Relaxed surfaces of GdNiIn (P-62m)

Miller indices refer to the conventional cell with roughly a = 7.5 Å, c = 3.8 Å. A slab's termination, or an adsorbate's site, needn't be the most stable one. Unless it was free, the lattice is the bulk crystal's, which may come from another functional.

A (0001) slab (6 Gd, 6 In and 6 Ni atoms, net moment 44 μB), relaxed in RPBE with the first 9 atoms held:
18
Lattice="7.5392 0 0 -3.7696 6.5291 0 0 0 21.3297" pbc="T T F"
Ni 0 0 9.68
Gd 3.104 0 9.68
Gd -1.552 2.689 9.68
Gd 2.217 3.841 9.68
In 5.644 0 11.65
In 0.948 1.641 11.65
Ni 3.77 2.176 11.65
Ni 0 4.353 11.65
In -2.822 4.888 11.65
In 5.579 0 7.643
In 0.98 1.698 7.643
In -2.789 4.832 7.643
Ni 3.77 2.176 7.897
Ni 0 4.353 7.897
Ni 0 0 13.523
Gd 3.024 0 13.477
Gd -1.512 2.619 13.477
Gd 2.257 3.91 13.477

A (0001) slab (6 Gd, 6 In and 6 Ni atoms, net moment 44.1 μB), relaxed in RPBE with the first 9 atoms held:
18
Lattice="7.5392 0 0 -3.7696 6.5291 0 0 0 21.3297" pbc="T T F"
In 5.579 0 6.393
In 0.98 1.698 6.393
In -2.789 4.832 6.393
Ni 3.77 2.176 6.647
Ni 0 4.353 6.647
Ni 0 0 8.43
Gd 3.104 0 8.43
Gd -1.552 2.689 8.43
Gd 2.217 3.841 8.43
In 5.613 0 10.402
In 0.963 1.668 10.402
In -2.806 4.861 10.402
Ni 3.77 2.176 10.571
Ni 0 4.353 10.571
Ni 0 0 12.256
Gd 2.996 0 12.287
Gd -1.498 2.594 12.287
Gd 2.272 3.935 12.287

A (0001) slab (6 Gd, 6 In and 6 Ni atoms, net moment 44 μB), relaxed in RPBE with the first 9 atoms held:
18
Lattice="7.5392 0 0 -3.7696 6.5291 0 0 0 21.3297" pbc="T T F"
Ni 0 0 6.556
Gd 3.024 0 6.602
Gd -1.512 2.619 6.602
Gd 2.257 3.91 6.602
In 5.644 0 8.43
In 0.948 1.641 8.43
Ni 3.77 2.176 8.43
Ni 0 4.353 8.43
In -2.822 4.888 8.43
Gd 3.056 0 10.416
Gd -1.528 2.647 10.416
Gd 2.242 3.883 10.416
Ni 0 0 10.489
Ni 3.77 2.176 12.196
Ni 0 4.353 12.196
In 5.542 0 12.459
In 0.998 1.729 12.459
In -2.771 4.8 12.459

A (0001) slab with C added as an adsorbate (1 C, 6 Gd, 6 In and 6 Ni atoms, net moment 43.5 μB), relaxed in RPBE with the first 9 atoms held:
19
Lattice="7.5392 0 0 -3.7696 6.5291 0 0 0 21.3297" pbc="T T F"
In 5.579 0 6.393
In 0.98 1.698 6.393
In -2.789 4.832 6.393
Ni 3.77 2.176 6.647
Ni 0 4.353 6.647
Ni 0 0 8.43
Gd 3.104 0 8.43
Gd -1.552 2.689 8.43
Gd 2.217 3.841 8.43
In 5.599 0.037 10.432
In 1.002 1.662 10.432
Ni 0 4.353 10.44
In 4.708 4.831 10.432
Ni 3.77 2.176 10.563
Ni 0 0 12.223
C 0 4.353 12.343
Gd -1.453 2.573 12.498
Gd 2.268 3.984 12.498
Gd -0.814 6.501 12.498

A (0001) slab with C added as an adsorbate (1 C, 6 Gd, 6 In and 6 Ni atoms, net moment 43.4 μB), relaxed in RPBE with the first 9 atoms held:
19
Lattice="7.5392 0 0 -3.7696 6.5291 0 0 0 21.3297" pbc="T T F"
In 5.579 0 6.393
In 0.98 1.698 6.393
In -2.789 4.832 6.393
Ni 3.77 2.176 6.647
Ni 0 4.353 6.647
Ni 0 0 8.43
Gd 3.104 0 8.43
Gd -1.552 2.689 8.43
Gd 2.217 3.841 8.43
In 0.957 1.658 10.272
Ni 3.825 2.168 10.467
Ni -0.035 4.397 10.467
In 4.711 4.835 10.497
In 1.832 6.498 10.497
Ni 0.038 0.066 12.336
Gd 2.136 3.7 12.34
Gd 2.869 0.196 12.391
Gd -1.265 2.583 12.391
C 0.98 1.697 12.748

A (0001) slab with O added as an adsorbate (6 Gd, 6 In, 6 Ni and 1 O atoms, net moment 43.1 μB), relaxed in RPBE with the first 9 atoms held:
19
Lattice="7.5392 0 0 -3.7696 6.5291 0 0 0 21.3297" pbc="T T F"
In 5.579 0 6.393
In 0.98 1.698 6.393
In -2.789 4.832 6.393
Ni 3.77 2.176 6.647
Ni 0 4.353 6.647
Ni 0 0 8.43
Gd 3.104 0 8.43
Gd -1.552 2.689 8.43
Gd 2.217 3.841 8.43
Ni 0 4.353 10.317
In 5.608 0.048 10.412
In 1.007 1.648 10.412
In 4.694 4.833 10.412
Ni 3.77 2.176 10.53
Ni 0 0 12.254
Gd -1.349 2.71 12.377
Gd 2.097 4.005 12.377
Gd -0.748 6.343 12.377
O 0 4.353 13.114
